Computed properties of Sc3RuGa2Al3 (P-62m)

This crystal was built from Sc3NiGa2Al3 (P-62m; itself a constructed crystal) by replacing Ni by Ru.

r2SCAN: meta-GGA DFT (our DFT code), gave the structure
PBEsol: plane-wave DFT (our DFT code), relaxed for itself

Computing times, on virtual CPUs of a shared AMD EPYC server
Method | k-points | One run
r2SCAN (our DFT code) | 6×6×9 | 49 s on 1 CPU
PBEsol (our DFT code) | 6×6×9 | 35 s on 1 CPU
SCAN (VASP) | 6×6×9 | not given
HSE06 (our DFT code) | 6×6×9 | 68 s on 6 CPUs
HSE12s+SOC (our DFT code) | 6×6×9 | 3.9 min on 16 CPUs
PBEsol+DMFT (w2dynamics) | 8×6×6 | not given
One run is the wall time to compute the 9-atom cell from scratch, at fixed geometry with those k-points, plus any analysis of its bands, orbitals and charges, which differs between methods. DMFT's k-points and times are for primitive cells, which can have fewer atoms, and one run covers its bands and all the iterations of its loop.

The resistivity is only the part that phonons cause in a perfect, ordered crystal, by the Boltzmann equation with harmonic phonons and no thermal expansion. In tests, half of 74 compounds measured 1.1 to 2 times r2SCAN's value, or 1.2 to 2.1 times PBEsol's, in part from their defects. A quarter measured more, carbides often several times as much, and a few about a third less than was computed. The mean over directions is the inverse of the mean conductivity, and is near a polycrystal's value.

data_Sc3RuGa2Al3
_symmetry_space_group_name_H-M 'P-62m'
_symmetry_Int_Tables_number 189
_cell_length_a 6.634
_cell_length_b 6.634
_cell_length_c 4.151
_cell_angle_alpha 90
_cell_angle_beta 90
_cell_angle_gamma 120
loop_
_atom_site_label
_atom_site_fract_x
_atom_site_fract_y
_atom_site_fract_z
Al1 0 0.7649 0.5
Sc1 0 0.4187 0
Ru1 0 0 0
Ga1 0.3333 0.6667 0.5

Property | Method and value
Formation energy (eV/atom) | r2SCAN gives −0.739, PBEsol gives −0.677
Volume per atom (Å³) | r2SCAN gives 17.58, PBEsol gives 17.28
Resistivity from phonons at 300 K (mean over directions), in μΩ cm | r2SCAN gives 25.5, PBEsol gives 27.3
Bulk modulus (GPa) | PBEsol gives 106

It has no band gap in r2SCAN. It has none in HSE06 or HSE12s+SOC either. Dynamical mean-field theory (PBEsol+DMFT in w2dynamics; U = 4.7 eV and J = 0.62 eV on Ru d) describes the paramagnet at 600 K. Such results depend on U and J. The paramagnet is a Fermi liquid. It has a mass enhancement of 1.0 and no large unscreened d moment.

At 0 K, r2SCAN finds no imaginary vibration in a supercell of 108 atoms.